Relaxed structures from a DFT study of the reaction Si2H6(g) → SiH3* + SiH3* (dissociative adsorption; the two halves go to the two atoms of one dimer) at whichever two nearby dimer atoms give the lowest path (bare Si and bare Si) on clean Si(001)-2×1, strained by +1.5% in its plane

They can include metastable forms and reference structures, such as a clean host or a free molecule. Learned potentials proposed many of the starting structures, and made any amorphous part.

A slab (H38Si114), relaxed in r2SCAN+rVV10 with the first 64 atoms held:
152
Lattice="15.6054 0 0 0 15.6054 0 0 0 27.5" pbc="T T F"
H 1.951 0.807 6
H 5.852 0.807 6
H 9.753 0.807 6
H 13.655 0.807 6
H 1.951 3.094 6
H 5.852 3.094 6
H 9.753 3.094 6
H 13.655 3.094 6
H 1.951 4.708 6
H 5.852 4.708 6
H 9.753 4.708 6
H 13.655 4.708 6
H 1.951 6.996 6
H 5.852 6.996 6
H 9.753 6.996 6
H 13.655 6.996 6
H 1.951 8.61 6
H 5.852 8.61 6
H 9.753 8.61 6
H 13.655 8.61 6
H 1.951 10.897 6
H 5.852 10.897 6
H 9.753 10.897 6
H 13.655 10.897 6
H 1.951 12.511 6
H 5.852 12.511 6
H 9.753 12.511 6
H 13.655 12.511 6
H 1.951 14.798 6
H 5.852 14.798 6
H 9.753 14.798 6
H 13.655 14.798 6
Si 1.951 1.951 6.955
Si 5.852 1.951 6.955
Si 9.753 1.951 6.955
Si 13.655 1.951 6.955
Si 1.951 5.852 6.955
Si 5.852 5.852 6.955
Si 9.753 5.852 6.955
Si 13.655 5.852 6.955
Si 1.951 9.753 6.955
Si 5.852 9.753 6.955
Si 9.753 9.753 6.955
Si 13.655 9.753 6.955
Si 1.951 13.655 6.955
Si 5.852 13.655 6.955
Si 9.753 13.655 6.955
Si 13.655 13.655 6.955
Si 0 1.951 8.3
Si 3.901 1.951 8.3
Si 7.803 1.951 8.3
Si 11.704 1.951 8.3
Si 0 5.852 8.3
Si 3.901 5.852 8.3
Si 7.803 5.852 8.3
Si 11.704 5.852 8.3
Si 0 9.753 8.3
Si 3.901 9.753 8.3
Si 7.803 9.753 8.3
Si 11.704 9.753 8.3
Si 0 13.655 8.3
Si 3.901 13.655 8.3
Si 7.803 13.655 8.3
Si 11.704 13.655 8.3
Si 3.966 0 9.639
Si 7.788 0 9.645
Si 11.77 0 9.638
Si 15.592 0 9.645
Si 3.916 3.902 9.646
Si 7.738 3.901 9.639
Si 11.718 3.901 9.644
Si 15.541 3.901 9.639
Si 3.966 7.803 9.639
Si 7.788 7.803 9.645
Si 11.767 7.803 9.638
Si 15.59 7.803 9.643
Si 3.916 11.703 9.646
Si 7.739 11.704 9.639
Si 11.719 11.705 9.643
Si 15.541 11.704 9.639
Si 1.987 0 10.881
Si 9.789 0 10.878
Si 1.915 3.903 10.88
Si 9.718 3.902 10.879
Si 1.984 7.803 10.877
Si 9.788 7.803 10.88
Si 1.915 11.703 10.88
Si 9.719 11.705 10.878
Si 5.88 0 11.09
Si 13.685 0 11.09
Si 5.824 3.903 11.092
Si 13.625 3.9 11.088
Si 5.88 7.803 11.09
Si 13.682 7.803 11.088
Si 5.825 11.702 11.091
Si 13.626 11.705 11.088
Si 1.952 1.952 12.189
Si 9.755 1.95 12.186
Si 1.949 5.855 12.187
Si 9.753 5.852 12.188
Si 1.949 9.751 12.187
Si 9.755 9.754 12.185
Si 1.952 13.654 12.188
Si 9.754 13.655 12.185
Si 5.852 1.951 12.488
Si 13.656 1.95 12.487
Si 5.853 5.854 12.492
Si 13.651 5.851 12.485
Si 5.853 9.751 12.49
Si 13.651 9.755 12.484
Si 5.851 13.655 12.488
Si 13.656 13.654 12.488
Si 11.589 1.846 13.714
Si 3.784 1.85 13.719
Si 0.119 2.054 13.716
Si 7.921 2.05 13.714
Si 0.111 5.744 13.711
Si 7.922 5.751 13.72
Si 3.782 5.956 13.715
Si 11.587 5.956 13.715
Si 3.783 9.651 13.715
Si 11.586 9.651 13.714
Si 0.111 9.86 13.712
Si 7.924 9.853 13.715
Si 0.119 13.549 13.717
Si 7.92 13.553 13.713
Si 3.784 13.758 13.718
Si 11.587 13.76 13.714
Si 1.001 -0.001 14.442
Si 8.804 -0.001 14.441
Si 2.903 3.905 14.445
Si 10.711 3.9 14.438
Si 0.976 7.802 14.433
Si 2.903 11.703 14.444
Si 10.709 11.706 14.439
Si 8.804 7.802 14.452
Si 3.229 0.001 15.136
Si 11.033 0 15.136
Si 0.673 3.902 15.136
Si 8.482 3.899 15.123
Si 3.208 7.805 15.121
Si 11.035 7.803 15.135
Si 0.673 11.701 15.137
Si 8.479 11.703 15.122
H 5.915 9.426 15.842
H 5.881 5.983 15.899
Si 5.997 8.898 17.231
Si 5.884 6.552 17.275
H 7.298 9.351 17.794
H 7.08 6.007 17.973
H 4.663 6.081 17.976
H 4.895 9.502 18.023

A slab (H38Si114), relaxed in r2SCAN+rVV10 with the first 64 atoms held:
152
Lattice="15.6054 0 0 0 15.6054 0 0 0 27.5" pbc="T T F"
H 1.951 0.807 6
H 5.852 0.807 6
H 9.753 0.807 6
H 13.655 0.807 6
H 1.951 3.094 6
H 5.852 3.094 6
H 9.753 3.094 6
H 13.655 3.094 6
H 1.951 4.708 6
H 5.852 4.708 6
H 9.753 4.708 6
H 13.655 4.708 6
H 1.951 6.996 6
H 5.852 6.996 6
H 9.753 6.996 6
H 13.655 6.996 6
H 1.951 8.61 6
H 5.852 8.61 6
H 9.753 8.61 6
H 13.655 8.61 6
H 1.951 10.897 6
H 5.852 10.897 6
H 9.753 10.897 6
H 13.655 10.897 6
H 1.951 12.511 6
H 5.852 12.511 6
H 9.753 12.511 6
H 13.655 12.511 6
H 1.951 14.798 6
H 5.852 14.798 6
H 9.753 14.798 6
H 13.655 14.798 6
Si 1.951 1.951 6.955
Si 5.852 1.951 6.955
Si 9.753 1.951 6.955
Si 13.655 1.951 6.955
Si 1.951 5.852 6.955
Si 5.852 5.852 6.955
Si 9.753 5.852 6.955
Si 13.655 5.852 6.955
Si 1.951 9.753 6.955
Si 5.852 9.753 6.955
Si 9.753 9.753 6.955
Si 13.655 9.753 6.955
Si 1.951 13.655 6.955
Si 5.852 13.655 6.955
Si 9.753 13.655 6.955
Si 13.655 13.655 6.955
Si 0 1.951 8.3
Si 3.901 1.951 8.3
Si 7.803 1.951 8.3
Si 11.704 1.951 8.3
Si 0 5.852 8.3
Si 3.901 5.852 8.3
Si 7.803 5.852 8.3
Si 11.704 5.852 8.3
Si 0 9.753 8.3
Si 3.901 9.753 8.3
Si 7.803 9.753 8.3
Si 11.704 9.753 8.3
Si 0 13.655 8.3
Si 3.901 13.655 8.3
Si 7.803 13.655 8.3
Si 11.704 13.655 8.3
Si 7.779 -0.001 9.647
Si 11.756 0.001 9.636
Si 15.57 0.002 9.638
Si 3.923 3.904 9.642
Si 7.755 3.904 9.639
Si 11.728 3.899 9.649
Si 15.555 3.898 9.642
Si 3.952 7.804 9.644
Si 7.768 7.804 9.642
Si 11.751 7.801 9.63
Si 15.588 7.799 9.64
Si 3.939 11.703 9.637
Si 7.756 11.702 9.641
Si 11.728 11.707 9.646
Si 15.573 11.709 9.648
Si 3.937 15.602 9.649
Si 1.943 -0.002 10.891
Si 9.78 0 10.881
Si 1.932 3.903 10.89
Si 9.732 3.903 10.893
Si 1.97 7.8 10.892
Si 9.769 7.802 10.867
Si 1.96 11.706 10.891
Si 9.735 11.703 10.893
Si 13.663 0.008 11.086
Si 5.837 3.913 11.076
Si 13.64 3.886 11.093
Si 5.862 7.811 11.1
Si 13.668 7.793 11.064
Si 5.844 11.693 11.087
Si 13.648 11.72 11.082
Si 5.861 15.598 11.088
Si 9.756 1.947 12.195
Si 1.897 1.951 12.187
Si 1.949 5.851 12.208
Si 9.721 5.861 12.175
Si 9.721 9.744 12.174
Si 2.002 9.753 12.189
Si 1.95 13.655 12.208
Si 9.755 13.659 12.195
Si 13.641 9.749 12.439
Si 13.665 1.943 12.51
Si 5.872 1.958 12.456
Si 5.862 5.851 12.489
Si 13.66 5.85 12.468
Si 5.844 9.759 12.509
Si 5.853 13.644 12.483
Si 13.647 13.668 12.489
Si 11.588 1.835 13.726
Si 0.132 1.95 13.739
Si 3.804 1.956 13.665
Si 7.917 2.048 13.716
Si 0.102 5.741 13.726
Si 7.936 5.812 13.706
Si 11.58 5.891 13.664
Si 3.8 5.956 13.724
Si 11.579 9.708 13.662
Si 0.093 9.752 13.665
Si 3.77 9.755 13.736
Si 7.933 9.795 13.7
Si 3.798 13.545 13.726
Si 7.915 13.557 13.715
Si 0.101 13.768 13.725
Si 11.584 13.775 13.728
Si 8.794 -0.001 14.45
Si 2.832 3.944 14.426
Si 10.671 3.871 14.433
Si 1.057 7.76 14.422
Si 1.053 11.747 14.422
Si 10.68 11.732 14.432
Si 2.846 15.567 14.424
Si 8.487 7.806 14.883
Si 10.898 7.8 14.9
Si 0.637 0.034 15.078
Si 11.022 0.004 15.149
Si 0.622 3.867 15.087
Si 8.455 3.924 15.081
Si 3.265 7.835 15.072
Si 3.261 11.67 15.077
Si 8.465 11.681 15.074
H 13.359 7.708 16.85
Si 11.883 7.808 17.019
Si 7.712 7.83 17.091
H 6.232 7.976 17.088
H 11.567 9.071 17.735
H 8.079 6.564 17.777
H 11.41 6.651 17.822
H 8.314 8.971 17.828

A slab (H38Si114), relaxed in r2SCAN+rVV10 with the first 64 atoms held:
152
Lattice="15.6054 0 0 0 15.6054 0 0 0 27.5" pbc="T T F"
H 1.951 0.807 6
H 5.852 0.807 6
H 9.753 0.807 6
H 13.655 0.807 6
H 1.951 3.094 6
H 5.852 3.094 6
H 9.753 3.094 6
H 13.655 3.094 6
H 1.951 4.708 6
H 5.852 4.708 6
H 9.753 4.708 6
H 13.655 4.708 6
H 1.951 6.996 6
H 5.852 6.996 6
H 9.753 6.996 6
H 13.655 6.996 6
H 1.951 8.61 6
H 5.852 8.61 6
H 9.753 8.61 6
H 13.655 8.61 6
H 1.951 10.897 6
H 5.852 10.897 6
H 9.753 10.897 6
H 13.655 10.897 6
H 1.951 12.511 6
H 5.852 12.511 6
H 9.753 12.511 6
H 13.655 12.511 6
H 1.951 14.798 6
H 5.852 14.798 6
H 9.753 14.798 6
H 13.655 14.798 6
Si 1.951 1.951 6.955
Si 5.852 1.951 6.955
Si 9.753 1.951 6.955
Si 13.655 1.951 6.955
Si 1.951 5.852 6.955
Si 5.852 5.852 6.955
Si 9.753 5.852 6.955
Si 13.655 5.852 6.955
Si 1.951 9.753 6.955
Si 5.852 9.753 6.955
Si 9.753 9.753 6.955
Si 13.655 9.753 6.955
Si 1.951 13.655 6.955
Si 5.852 13.655 6.955
Si 9.753 13.655 6.955
Si 13.655 13.655 6.955
Si 0 1.951 8.3
Si 3.901 1.951 8.3
Si 7.803 1.951 8.3
Si 11.704 1.951 8.3
Si 0 5.852 8.3
Si 3.901 5.852 8.3
Si 7.803 5.852 8.3
Si 11.704 5.852 8.3
Si 0 9.753 8.3
Si 3.901 9.753 8.3
Si 7.803 9.753 8.3
Si 11.704 9.753 8.3
Si 0 13.655 8.3
Si 3.901 13.655 8.3
Si 7.803 13.655 8.3
Si 11.704 13.655 8.3
Si 11.731 -0.001 9.648
Si 15.567 0.001 9.635
Si 3.925 3.9 9.635
Si 7.774 3.903 9.643
Si 15.565 3.899 9.642
Si 3.93 7.804 9.638
Si 7.768 7.804 9.644
Si 11.73 7.801 9.64
Si 15.569 7.802 9.631
Si 3.946 11.705 9.626
Si 7.782 11.705 9.641
Si 11.745 11.704 9.644
Si 15.584 11.706 9.645
Si 3.934 15.604 9.641
Si 11.729 3.904 9.656
Si 7.783 15.602 9.655
Si 9.763 0 10.934
Si 1.946 3.899 10.893
Si 9.741 3.903 10.925
Si 1.942 7.814 10.885
Si 9.75 7.795 10.906
Si 1.979 11.705 10.882
Si 9.762 11.715 10.906
Si 1.944 15.593 10.886
Si 13.656 0.008 11.071
Si 5.841 3.896 11.056
Si 13.652 3.893 11.089
Si 5.843 7.805 11.073
Si 13.655 7.794 11.061
Si 5.854 11.71 11.058
Si 13.668 11.714 11.079
Si 5.851 15.602 11.077
Si 1.9 1.94 12.191
Si 9.75 1.955 12.22
Si 1.899 5.859 12.186
Si 9.734 5.867 12.223
Si 1.952 9.761 12.191
Si 9.755 9.757 12.174
Si 1.954 13.647 12.195
Si 9.772 13.639 12.232
Si 5.856 5.842 12.445
Si 13.681 9.75 12.437
Si 5.817 9.762 12.448
Si 13.662 1.942 12.487
Si 5.872 1.954 12.455
Si 13.682 5.851 12.463
Si 5.829 13.651 12.463
Si 13.665 13.667 12.465
Si 11.616 9.74 13.623
Si 7.89 9.775 13.621
Si 0.116 1.922 13.726
Si 3.805 1.932 13.67
Si 11.602 1.854 13.714
Si 7.907 2.059 13.721
Si 7.884 5.735 13.717
Si 0.12 5.876 13.725
Si 3.797 5.868 13.667
Si 11.618 5.863 13.666
Si 0.11 9.664 13.703
Si 3.781 9.881 13.727
Si 3.785 13.53 13.728
Si 7.888 13.635 13.673
Si 0.109 13.752 13.706
Si 11.624 13.751 13.715
Si 8.807 0.034 14.386
Si 2.762 3.899 14.384
Si 10.684 3.867 14.399
Si 2.828 7.864 14.408
Si 0.989 11.709 14.429
Si 2.831 15.545 14.414
Si 8.61 7.773 14.496
Si 10.912 11.727 14.555
Si 10.942 7.804 14.84
Si 8.576 11.697 14.852
Si 0.57 3.9 14.971
Si 0.626 0.013 15.083
Si 11.018 0.003 15.083
Si 8.469 3.898 15.125
Si 0.623 7.791 15.078
Si 3.217 11.706 15.153
H 6.321 11.593 17.024
H 13.115 7.85 17.1
Si 11.628 7.866 17.072
Si 7.808 11.613 17.056
H 11.139 9.111 17.718
H 8.298 10.377 17.718
H 11.108 6.687 17.808
H 8.267 12.801 17.819

A slab (H38Si114), relaxed in r2SCAN+rVV10 with the first 64 atoms held:
152
Lattice="15.6054 0 0 0 15.6054 0 0 0 27.5" pbc="T T F"
H 1.951 0.807 6
H 5.852 0.807 6
H 9.753 0.807 6
H 13.655 0.807 6
H 1.951 3.094 6
H 5.852 3.094 6
H 9.753 3.094 6
H 13.655 3.094 6
H 1.951 4.708 6
H 5.852 4.708 6
H 9.753 4.708 6
H 13.655 4.708 6
H 1.951 6.996 6
H 5.852 6.996 6
H 9.753 6.996 6
H 13.655 6.996 6
H 1.951 8.61 6
H 5.852 8.61 6
H 9.753 8.61 6
H 13.655 8.61 6
H 1.951 10.897 6
H 5.852 10.897 6
H 9.753 10.897 6
H 13.655 10.897 6
H 1.951 12.511 6
H 5.852 12.511 6
H 9.753 12.511 6
H 13.655 12.511 6
H 1.951 14.798 6
H 5.852 14.798 6
H 9.753 14.798 6
H 13.655 14.798 6
Si 1.951 1.951 6.955
Si 5.852 1.951 6.955
Si 9.753 1.951 6.955
Si 13.655 1.951 6.955
Si 1.951 5.852 6.955
Si 5.852 5.852 6.955
Si 9.753 5.852 6.955
Si 13.655 5.852 6.955
Si 1.951 9.753 6.955
Si 5.852 9.753 6.955
Si 9.753 9.753 6.955
Si 13.655 9.753 6.955
Si 1.951 13.655 6.955
Si 5.852 13.655 6.955
Si 9.753 13.655 6.955
Si 13.655 13.655 6.955
Si 0 1.951 8.3
Si 3.901 1.951 8.3
Si 7.803 1.951 8.3
Si 11.704 1.951 8.3
Si 0 5.852 8.3
Si 3.901 5.852 8.3
Si 7.803 5.852 8.3
Si 11.704 5.852 8.3
Si 0 9.753 8.3
Si 3.901 9.753 8.3
Si 7.803 9.753 8.3
Si 11.704 9.753 8.3
Si 0 13.655 8.3
Si 3.901 13.655 8.3
Si 7.803 13.655 8.3
Si 11.704 13.655 8.3
Si 11.744 -0.001 9.64
Si 15.567 0 9.639
Si 3.927 3.901 9.639
Si 7.765 3.903 9.637
Si 15.565 3.9 9.645
Si 3.932 7.805 9.643
Si 7.765 7.804 9.644
Si 11.738 7.803 9.638
Si 15.568 7.803 9.635
Si 3.948 11.704 9.63
Si 7.773 11.703 9.638
Si 11.746 11.705 9.644
Si 15.581 11.706 9.65
Si 3.933 15.603 9.644
Si 11.735 3.901 9.651
Si 7.777 15.603 9.651
Si 1.946 3.901 10.896
Si 9.739 3.909 10.897
Si 1.942 7.816 10.888
Si 9.756 7.808 10.888
Si 1.978 11.704 10.884
Si 9.755 11.7 10.888
Si 1.943 15.592 10.89
Si 9.769 15.599 10.902
Si 13.655 0.002 11.081
Si 5.844 3.904 11.065
Si 13.651 3.895 11.096
Si 5.846 7.809 11.084
Si 13.654 7.799 11.07
Si 5.855 11.703 11.069
Si 13.663 11.71 11.09
Si 5.851 15.6 11.083
Si 1.898 1.942 12.191
Si 9.753 1.954 12.199
Si 1.898 5.861 12.19
Si 9.724 5.864 12.194
Si 1.951 9.762 12.197
Si 9.751 9.754 12.184
Si 1.951 13.645 12.198
Si 9.779 13.641 12.199
Si 13.662 1.94 12.494
Si 5.869 1.957 12.46
Si 5.873 5.848 12.464
Si 13.674 5.857 12.474
Si 13.659 9.747 12.462
Si 5.838 9.764 12.475
Si 5.834 13.646 12.472
Si 13.648 13.664 12.483
Si 0.119 1.924 13.732
Si 3.801 1.935 13.674
Si 11.594 1.851 13.718
Si 7.916 2.056 13.719
Si 7.922 5.797 13.717
Si 0.119 5.878 13.73
Si 3.802 5.871 13.671
Si 11.597 5.896 13.668
Si 0.103 9.662 13.707
Si 11.59 9.742 13.664
Si 7.914 9.761 13.666
Si 3.785 9.881 13.73
Si 3.784 13.527 13.732
Si 7.906 13.605 13.673
Si 0.103 13.748 13.709
Si 11.586 13.711 13.717
Si 8.816 0.017 14.43
Si 2.762 3.904 14.39
Si 10.681 3.883 14.434
Si 2.829 7.865 14.413
Si 0.987 11.705 14.433
Si 2.832 15.544 14.416
Si 8.535 7.798 14.801
Si 10.967 11.708 14.793
Si 10.927 7.815 14.89
Si 8.575 11.685 14.894
Si 0.568 3.901 14.985
Si 0.628 0.011 15.084
Si 8.46 3.918 15.092
Si 0.625 7.792 15.082
Si 11.031 15.592 15.079
Si 3.215 11.703 15.157
H 13.266 7.802 17.004
H 6.242 11.681 17.013
Si 11.78 7.791 17.065
Si 7.729 11.702 17.071
H 11.328 6.566 17.773
H 11.313 8.99 17.807
H 8.206 10.507 17.812
H 8.171 12.931 17.78

A slab (H38Si114), relaxed in r2SCAN+rVV10 with the first 64 atoms held:
152
Lattice="15.6054 0 0 0 15.6054 0 0 0 27.5" pbc="T T F"
H 1.951 0.807 6
H 5.852 0.807 6
H 9.753 0.807 6
H 13.655 0.807 6
H 1.951 3.094 6
H 5.852 3.094 6
H 9.753 3.094 6
H 13.655 3.094 6
H 1.951 4.708 6
H 5.852 4.708 6
H 9.753 4.708 6
H 13.655 4.708 6
H 1.951 6.996 6
H 5.852 6.996 6
H 9.753 6.996 6
H 13.655 6.996 6
H 1.951 8.61 6
H 5.852 8.61 6
H 9.753 8.61 6
H 13.655 8.61 6
H 1.951 10.897 6
H 5.852 10.897 6
H 9.753 10.897 6
H 13.655 10.897 6
H 1.951 12.511 6
H 5.852 12.511 6
H 9.753 12.511 6
H 13.655 12.511 6
H 1.951 14.798 6
H 5.852 14.798 6
H 9.753 14.798 6
H 13.655 14.798 6
Si 1.951 1.951 6.955
Si 5.852 1.951 6.955
Si 9.753 1.951 6.955
Si 13.655 1.951 6.955
Si 1.951 5.852 6.955
Si 5.852 5.852 6.955
Si 9.753 5.852 6.955
Si 13.655 5.852 6.955
Si 1.951 9.753 6.955
Si 5.852 9.753 6.955
Si 9.753 9.753 6.955
Si 13.655 9.753 6.955
Si 1.951 13.655 6.955
Si 5.852 13.655 6.955
Si 9.753 13.655 6.955
Si 13.655 13.655 6.955
Si 0 1.951 8.3
Si 3.901 1.951 8.3
Si 7.803 1.951 8.3
Si 11.704 1.951 8.3
Si 0 5.852 8.3
Si 3.901 5.852 8.3
Si 7.803 5.852 8.3
Si 11.704 5.852 8.3
Si 0 9.753 8.3
Si 3.901 9.753 8.3
Si 7.803 9.753 8.3
Si 11.704 9.753 8.3
Si 0 13.655 8.3
Si 3.901 13.655 8.3
Si 7.803 13.655 8.3
Si 11.704 13.655 8.3
Si 3.964 0 9.638
Si 7.788 0 9.645
Si 11.767 0 9.64
Si 15.59 0 9.646
Si 3.919 3.901 9.645
Si 7.745 3.902 9.645
Si 11.718 3.9 9.645
Si 15.545 3.9 9.638
Si 3.963 7.803 9.638
Si 7.777 7.803 9.637
Si 11.762 7.802 9.635
Si 15.592 7.803 9.644
Si 3.919 11.704 9.645
Si 7.745 11.704 9.645
Si 11.719 11.706 9.644
Si 15.545 11.705 9.638
Si 1.985 0 10.88
Si 9.788 0 10.881
Si 1.918 3.901 10.88
Si 9.726 3.903 10.894
Si 1.985 7.803 10.881
Si 9.776 7.803 10.865
Si 1.918 11.704 10.88
Si 9.727 11.704 10.891
Si 5.878 0 11.089
Si 13.681 0 11.093
Si 5.826 3.903 11.093
Si 13.629 3.895 11.084
Si 5.872 7.803 11.088
Si 13.679 7.803 11.082
Si 5.826 11.702 11.093
Si 13.63 11.71 11.084
Si 9.755 1.946 12.196
Si 1.949 1.951 12.189
Si 1.95 5.851 12.189
Si 9.722 5.862 12.175
Si 9.724 9.745 12.171
Si 1.951 9.754 12.19
Si 1.949 13.654 12.188
Si 9.754 13.66 12.196
Si 5.847 1.949 12.487
Si 13.652 1.951 12.494
Si 13.665 5.849 12.473
Si 5.856 5.854 12.49
Si 5.857 9.751 12.49
Si 13.665 9.757 12.472
Si 5.847 13.656 12.488
Si 13.652 13.655 12.494
Si 3.78 1.848 13.718
Si 11.585 1.836 13.729
Si 7.914 2.044 13.717
Si 0.118 2.056 13.718
Si 0.119 5.745 13.718
Si 7.933 5.813 13.701
Si 11.58 5.896 13.666
Si 3.785 5.957 13.715
Si 3.786 9.648 13.716
Si 11.58 9.71 13.663
Si 7.937 9.794 13.696
Si 0.119 9.859 13.717
Si 0.118 13.549 13.717
Si 7.913 13.559 13.719
Si 3.779 13.76 13.717
Si 11.585 13.769 13.73
Si 0.999 0 14.442
Si 2.902 3.904 14.443
Si 10.67 3.876 14.431
Si 0.996 7.801 14.444
Si 2.902 11.702 14.442
Si 10.668 11.729 14.431
Si 8.803 15.604 14.452
Si 8.477 7.805 14.885
Si 10.89 7.804 14.907
Si 3.226 0.001 15.139
Si 0.671 3.901 15.142
Si 8.455 3.924 15.078
Si 3.225 7.803 15.137
Si 0.672 11.704 15.14
Si 8.452 11.678 15.081
Si 11.032 0 15.155
H 13.37 7.79 16.827
Si 11.893 7.817 17.017
Si 7.58 7.846 17.058
H 6.537 8.901 17.13
H 6.964 6.531 17.373
H 11.487 6.621 17.799
H 11.528 9.047 17.765
H 8.629 8.14 18.069

A slab (H38Si114), relaxed in r2SCAN+rVV10 with the first 64 atoms held:
152
Lattice="15.6054 0 0 0 15.6054 0 0 0 27.5" pbc="T T F"
H 1.951 0.807 6
H 5.852 0.807 6
H 9.753 0.807 6
H 13.655 0.807 6
H 1.951 3.094 6
H 5.852 3.094 6
H 9.753 3.094 6
H 13.655 3.094 6
H 1.951 4.708 6
H 5.852 4.708 6
H 9.753 4.708 6
H 13.655 4.708 6
H 1.951 6.996 6
H 5.852 6.996 6
H 9.753 6.996 6
H 13.655 6.996 6
H 1.951 8.61 6
H 5.852 8.61 6
H 9.753 8.61 6
H 13.655 8.61 6
H 1.951 10.897 6
H 5.852 10.897 6
H 9.753 10.897 6
H 13.655 10.897 6
H 1.951 12.511 6
H 5.852 12.511 6
H 9.753 12.511 6
H 13.655 12.511 6
H 1.951 14.798 6
H 5.852 14.798 6
H 9.753 14.798 6
H 13.655 14.798 6
Si 1.951 1.951 6.955
Si 5.852 1.951 6.955
Si 9.753 1.951 6.955
Si 13.655 1.951 6.955
Si 1.951 5.852 6.955
Si 5.852 5.852 6.955
Si 9.753 5.852 6.955
Si 13.655 5.852 6.955
Si 1.951 9.753 6.955
Si 5.852 9.753 6.955
Si 9.753 9.753 6.955
Si 13.655 9.753 6.955
Si 1.951 13.655 6.955
Si 5.852 13.655 6.955
Si 9.753 13.655 6.955
Si 13.655 13.655 6.955
Si 0 1.951 8.3
Si 3.901 1.951 8.3
Si 7.803 1.951 8.3
Si 11.704 1.951 8.3
Si 0 5.852 8.3
Si 3.901 5.852 8.3
Si 7.803 5.852 8.3
Si 11.704 5.852 8.3
Si 0 9.753 8.3
Si 3.901 9.753 8.3
Si 7.803 9.753 8.3
Si 11.704 9.753 8.3
Si 0 13.655 8.3
Si 3.901 13.655 8.3
Si 7.803 13.655 8.3
Si 11.704 13.655 8.3
Si 3.959 0.002 9.633
Si 15.589 0.001 9.643
Si 3.918 3.9 9.642
Si 15.548 3.899 9.633
Si 3.953 7.8 9.631
Si 7.778 7.802 9.639
Si 11.747 7.801 9.645
Si 15.589 7.802 9.638
Si 3.918 11.705 9.638
Si 7.76 11.705 9.646
Si 11.729 11.704 9.639
Si 15.554 11.707 9.631
Si 7.756 3.903 9.653
Si 11.712 3.904 9.65
Si 7.795 15.603 9.65
Si 11.75 15.604 9.653
Si 1.982 0.002 10.879
Si 9.777 -0.001 10.928
Si 1.919 3.9 10.879
Si 9.729 3.902 10.927
Si 1.978 7.801 10.879
Si 9.762 7.793 10.9
Si 1.923 11.706 10.879
Si 9.746 11.714 10.9
Si 5.873 0.009 11.072
Si 13.681 0.004 11.085
Si 5.825 3.897 11.084
Si 13.634 3.892 11.072
Si 5.864 7.792 11.07
Si 13.679 7.798 11.074
Si 5.827 11.709 11.073
Si 13.643 11.714 11.07
Si 1.951 1.951 12.187
Si 9.753 1.951 12.221
Si 1.948 5.851 12.184
Si 9.733 5.869 12.226
Si 1.951 9.753 12.182
Si 9.754 9.754 12.168
Si 9.774 13.638 12.226
Si 1.954 13.656 12.184
Si 5.817 9.746 12.444
Si 13.69 9.761 12.445
Si 5.847 1.947 12.482
Si 13.66 1.954 12.481
Si 5.832 5.849 12.474
Si 13.68 5.839 12.456
Si 5.828 13.667 12.457
Si 13.674 13.657 12.474
Si 11.618 9.743 13.619
Si 7.889 9.766 13.619
Si 3.784 1.849 13.713
Si 11.604 1.852 13.718
Si 0.117 2.052 13.713
Si 7.903 2.051 13.719
Si 0.119 5.744 13.713
Si 7.879 5.747 13.718
Si 11.62 5.863 13.666
Si 3.776 5.951 13.71
Si 3.778 9.65 13.708
Si 0.123 9.857 13.708
Si 0.125 13.555 13.71
Si 7.888 13.642 13.667
Si 3.783 13.762 13.712
Si 11.627 13.752 13.717
Si 0.999 0.002 14.437
Si 8.822 0.034 14.397
Si 2.902 3.899 14.437
Si 10.684 3.868 14.4
Si 0.99 7.8 14.434
Si 2.911 11.707 14.434
Si 8.613 7.775 14.534
Si 10.901 11.729 14.554
Si 10.953 7.809 14.843
Si 8.559 11.698 14.845
Si 3.228 0.003 15.128
Si 11.035 0.002 15.1
Si 0.673 3.898 15.129
Si 8.471 3.898 15.108
Si 3.221 7.802 15.122
Si 0.681 11.705 15.123
Si 11.737 7.88 17.042
H 13.223 7.93 16.984
H 6.265 11.595 16.962
Si 7.752 11.621 17.035
H 11.239 9.097 17.731
H 8.223 10.39 17.718
H 11.319 6.671 17.794
H 8.18 12.816 17.804
